Relaxed structures from a DFT study of Sb on B's site at the coherent twin boundary on (111) in BN (F-43m)

They can include metastable forms and reference structures, such as a clean host or a free molecule. Learned potentials proposed many of the starting structures, and made any amorphous part.

A guest at one site (B191N192Sb), relaxed in r2SCAN:
384
Lattice="7.6573 -4.4209 0 0 8.8419 0 0 0 33.382" pbc="T T T"
Sb 0.001 0.266 0.091
N 2.544 -0.005 1.55
N 5.115 4.416 1.55
N 6.359 -2.21 1.576
N 5.103 -0.007 1.557
N 1.3 2.211 1.576
N 3.835 2.203 1.552
N 6.376 2.186 1.569
N 0.001 4.406 1.556
N 2.556 4.414 1.557
N 1.283 6.607 1.569
N 3.824 6.624 1.552
N 0.001 8.702 1.981
B 3.828 -0.748 2.079
B 6.373 -0.744 2.092
B 2.558 1.469 2.086
B 5.099 1.455 2.085
B 1.286 3.677 2.092
B 3.831 3.673 2.08
B 0.001 5.871 2.089
B 2.56 5.876 2.085
B 5.101 5.89 2.086
B 0.001 1.478 2.154
B 6.354 3.617 2.204
B 1.306 8.038 2.204
N 3.834 -0.754 3.655
N 6.383 -0.746 3.659
N 0.001 1.482 3.708
N 2.555 1.458 3.657
N 5.099 1.455 3.659
N 6.337 3.644 3.736
N 1.276 3.675 3.659
N 3.825 3.667 3.655
N 0.001 5.88 3.659
N 2.56 5.876 3.659
N 5.104 5.878 3.657
N 1.322 8.065 3.736
B 5.109 -1.487 4.176
B 1.289 0.722 4.207
B 3.829 0.718 4.178
B 6.379 0.723 4.18
B 0.001 2.945 4.199
B 2.55 2.934 4.176
B 5.083 2.921 4.214
B 1.28 5.144 4.18
B 3.83 5.139 4.178
B 6.37 5.143 4.207
B 0.001 7.342 4.216
B 2.576 7.342 4.214
N 5.108 -1.488 5.744
N 3.828 0.72 5.745
N 6.381 0.724 5.745
N 2.551 2.933 5.744
N 1.279 5.145 5.745
N 3.831 5.141 5.745
N 1.281 0.724 5.759
N 0.001 2.942 5.756
N 5.091 2.924 5.765
N 6.378 5.145 5.759
N 0.001 7.348 5.763
N 2.568 7.345 5.765
B 6.382 -2.221 6.27
B 2.558 -0.017 6.273
B 5.105 -0.014 6.263
B 1.277 2.2 6.27
B 3.823 2.192 6.273
B 6.377 2.193 6.275
B 0.001 4.411 6.268
B 2.554 4.406 6.263
B 5.101 4.404 6.273
B 1.282 6.614 6.275
B 3.836 6.613 6.273
B 0.001 8.828 6.274
N 6.382 -2.221 7.829
N 2.555 -0.013 7.83
N 5.106 -0.013 7.825
N 1.277 2.2 7.829
N 3.825 2.195 7.83
N 6.38 2.197 7.831
N 0.001 4.412 7.828
N 2.553 4.408 7.825
N 5.104 4.408 7.83
N 1.279 6.618 7.831
N 3.834 6.616 7.83
N 0.001 8.83 7.83
B 3.831 -0.75 8.351
B 6.382 -0.747 8.35
B 0.001 1.463 8.351
B 2.552 1.461 8.353
B 5.104 1.461 8.352
B 1.277 3.674 8.35
B 3.828 3.671 8.351
B 6.381 3.672 8.352
B 0.001 5.883 8.353
B 2.555 5.882 8.352
B 5.107 5.882 8.353
B 1.278 8.093 8.352
N 3.83 -0.747 9.923
N 6.382 -0.746 9.922
N 0.001 1.464 9.923
N 2.552 1.464 9.924
N 5.105 1.463 9.923
N 1.277 3.675 9.922
N 3.829 3.674 9.923
N 6.382 3.674 9.923
N 0.001 5.885 9.923
N 2.554 5.884 9.923
N 5.107 5.885 9.924
N 1.277 8.095 9.923
B 6.382 -2.219 10.444
B 2.553 -0.009 10.444
B 5.106 -0.009 10.444
B 1.277 2.202 10.444
B 3.829 2.201 10.444
B 6.382 2.201 10.444
B 0.001 4.412 10.444
B 2.553 4.412 10.444
B 5.106 4.412 10.444
B 1.277 6.622 10.444
B 3.83 6.622 10.444
B 0.001 8.833 10.444
N 6.382 -2.217 12.001
N 2.553 -0.007 12.002
N 5.106 -0.007 12.001
N 1.277 2.204 12.001
N 3.829 2.203 12.002
N 6.382 2.203 12.001
N 0.001 4.414 12.001
N 2.553 4.414 12.001
N 5.106 4.414 12.002
N 1.277 6.624 12.001
N 3.83 6.624 12.002
N 0.001 8.835 12.001
B 5.106 -1.48 12.52
B 1.277 0.731 12.52
B 3.83 0.73 12.52
B 6.382 0.73 12.52
B 0.001 2.941 12.52
B 2.553 2.941 12.52
B 5.106 2.941 12.52
B 1.277 5.151 12.52
B 3.83 5.151 12.52
B 6.382 5.151 12.52
B 0.001 7.362 12.52
B 2.553 7.362 12.52
N 5.106 -1.478 14.078
N 1.277 0.733 14.078
N 3.83 0.733 14.078
N 6.382 0.733 14.078
N 0.001 2.943 14.078
N 2.553 2.943 14.078
N 5.106 2.943 14.078
N 1.277 5.153 14.078
N 3.83 5.153 14.078
N 6.382 5.154 14.078
N 0.001 7.364 14.078
N 2.553 7.364 14.078
B 3.83 -0.74 14.597
B 6.382 -0.74 14.597
B 0.001 1.47 14.596
B 2.553 1.47 14.597
B 5.106 1.47 14.597
B 1.277 3.681 14.597
B 3.83 3.68 14.597
B 6.382 3.68 14.596
B 0.001 5.891 14.596
B 2.553 5.891 14.597
B 5.106 5.891 14.597
B 1.277 8.101 14.596
N 3.83 -0.738 16.155
N 6.382 -0.738 16.155
N 0.001 1.472 16.155
N 2.553 1.472 16.155
N 5.106 1.472 16.155
N 1.277 3.683 16.155
N 3.83 3.683 16.155
N 6.382 3.683 16.155
N 0.001 5.893 16.155
N 2.553 5.893 16.155
N 5.106 5.893 16.155
N 1.277 8.104 16.155
B 3.83 -2.211 16.673
B 6.382 -2.211 16.673
B 0.001 -0.001 16.673
B 2.553 -0.001 16.673
B 5.106 -0.001 16.673
B 1.277 2.21 16.673
B 3.83 2.21 16.673
B 6.382 2.21 16.673
B 0.001 4.42 16.673
B 2.553 4.42 16.673
B 5.106 4.42 16.673
B 1.277 6.631 16.673
N 3.83 -2.209 18.232
N 6.382 -2.209 18.232
N 0.001 0.001 18.232
N 2.553 0.001 18.232
N 5.106 0.001 18.232
N 1.277 2.212 18.232
N 3.83 2.212 18.232
N 6.382 2.212 18.232
N 0.001 4.422 18.232
N 2.553 4.422 18.232
N 5.106 4.422 18.232
N 1.277 6.633 18.232
B 6.382 -3.682 18.75
B 2.553 -1.472 18.75
B 5.106 -1.472 18.75
B 1.277 0.739 18.75
B 3.83 0.739 18.75
B 6.382 0.739 18.75
B 0.001 2.949 18.75
B 2.553 2.949 18.75
B 5.106 2.949 18.75
B 1.277 5.16 18.75
B 3.83 5.16 18.75
B 0.001 7.37 18.75
N 6.382 -3.68 20.309
N 2.553 -1.47 20.309
N 5.106 -1.47 20.309
N 1.277 0.741 20.309
N 3.83 0.741 20.309
N 6.382 0.741 20.309
N 0.001 2.951 20.309
N 2.553 2.951 20.309
N 5.106 2.951 20.309
N 1.277 5.162 20.309
N 3.83 5.162 20.309
N 0.001 7.372 20.309
B 5.106 -2.943 20.827
B 1.277 -0.732 20.827
B 3.83 -0.732 20.827
B 6.382 -0.732 20.827
B 0.001 1.478 20.827
B 2.553 1.478 20.827
B 5.106 1.478 20.827
B 1.277 3.689 20.827
B 3.83 3.689 20.827
B 6.382 3.689 20.827
B 0.001 5.899 20.827
B 2.553 5.899 20.827
N 5.106 -2.94 22.385
N 1.277 -0.73 22.386
N 3.83 -0.73 22.385
N 6.382 -0.73 22.386
N 0.001 1.48 22.386
N 2.553 1.48 22.385
N 5.106 1.48 22.385
N 1.277 3.691 22.386
N 3.83 3.691 22.385
N 6.382 3.691 22.386
N 0.001 5.901 22.385
N 2.553 5.901 22.385
B 3.83 -2.203 22.903
B 6.382 -2.203 22.904
B 0.001 0.007 22.904
B 2.553 0.008 22.903
B 5.106 0.007 22.903
B 1.277 2.218 22.904
B 3.83 2.218 22.903
B 6.382 2.217 22.903
B 0.001 4.428 22.903
B 2.553 4.428 22.903
B 5.106 4.429 22.903
B 1.277 6.638 22.903
N 3.829 -2.201 24.461
N 6.382 -2.201 24.462
N 0.001 0.009 24.462
N 2.553 0.01 24.461
N 5.106 0.009 24.462
N 1.277 2.22 24.462
N 3.83 2.22 24.461
N 6.383 2.219 24.461
N 0.001 4.43 24.462
N 2.553 4.43 24.462
N 5.106 4.431 24.461
N 1.276 6.64 24.461
B 6.382 -3.674 24.985
B 2.552 -1.463 24.982
B 5.106 -1.463 24.985
B 1.277 0.747 24.985
B 3.83 0.747 24.984
B 6.382 0.746 24.985
B 0.001 2.957 24.985
B 2.554 2.958 24.985
B 5.107 2.958 24.982
B 1.277 5.167 24.985
B 3.829 5.168 24.984
B 0.001 7.378 24.984
N 6.382 -3.671 26.557
N 2.55 -1.46 26.551
N 5.105 -1.461 26.556
N 1.277 0.75 26.557
N 3.831 0.749 26.555
N 6.383 0.748 26.557
N 0.001 2.96 26.556
N 2.555 2.96 26.556
N 5.11 2.961 26.551
N 1.277 5.169 26.557
N 3.828 5.17 26.555
N 0.001 7.38 26.556
B 3.822 -2.194 27.071
B 6.383 -2.197 27.078
B 0.001 0.013 27.079
B 2.554 0.013 27.075
B 5.106 0.012 27.079
B 1.277 2.224 27.078
B 3.837 2.227 27.071
B 6.383 2.222 27.076
B 0.001 4.431 27.08
B 2.553 4.433 27.079
B 5.106 4.434 27.075
B 1.276 6.643 27.076
N 3.815 -2.189 28.622
N 6.38 -2.194 28.637
N 0.001 0.013 28.64
N 2.555 0.017 28.631
N 5.106 0.014 28.641
N 1.279 2.226 28.637
N 3.844 2.232 28.622
N 6.385 2.221 28.634
N 0.001 4.431 28.64
N 2.553 4.435 28.641
N 5.104 4.438 28.631
N 1.274 6.642 28.634
B 5.083 -2.918 29.131
B 2.576 1.503 29.131
B 1.279 -0.727 29.151
B 3.825 -0.719 29.155
B 6.381 -0.725 29.163
B 0.001 1.488 29.162
B 5.113 1.488 29.155
B 1.279 3.696 29.163
B 3.834 3.702 29.155
B 6.38 3.694 29.151
B 0.001 5.9 29.154
B 2.546 5.909 29.155
N 5.057 -2.905 30.659
N 1.286 -0.731 30.712
N 3.825 -0.715 30.724
N 6.379 -0.725 30.73
N 0.001 1.484 30.733
N 2.602 1.516 30.659
N 5.12 1.487 30.723
N 1.28 3.696 30.73
N 3.834 3.706 30.725
N 6.373 3.69 30.712
N 0.001 5.895 30.716
N 2.539 5.908 30.723
B 2.555 -1.464 31.249
B 5.091 -1.449 31.242
B 1.37 0.764 31.166
B 3.856 0.759 31.239
B 2.568 2.972 31.242
B 5.105 2.957 31.249
B 3.803 5.18 31.239
B 6.289 5.185 31.166
B 0.001 7.358 31.222
B 6.386 0.741 31.255
B 0.001 2.962 31.254
B 1.273 5.162 31.255
N 1.636 0.824 32.624
N 6.023 5.245 32.624
N 2.559 -1.472 32.825
N 5.079 -1.436 32.827
N 6.387 0.728 32.835
N 3.909 0.752 32.829
N 5.1 2.949 32.825
N 0.001 2.968 32.811
N 2.58 2.985 32.827
N 1.272 5.149 32.835
N 3.75 5.173 32.829
N 0.001 7.242 32.786
B 6.343 -2.176 33.346
B 2.669 0.005 33.312
B 1.316 2.245 33.346
B 4.99 4.426 33.312
B 5.126 0.01 33.359
B 3.844 2.216 33.359
B 6.365 2.178 33.364
B 0.001 4.423 33.356
B 2.533 4.431 33.359
B 1.295 6.599 33.364
B 3.815 6.637 33.359
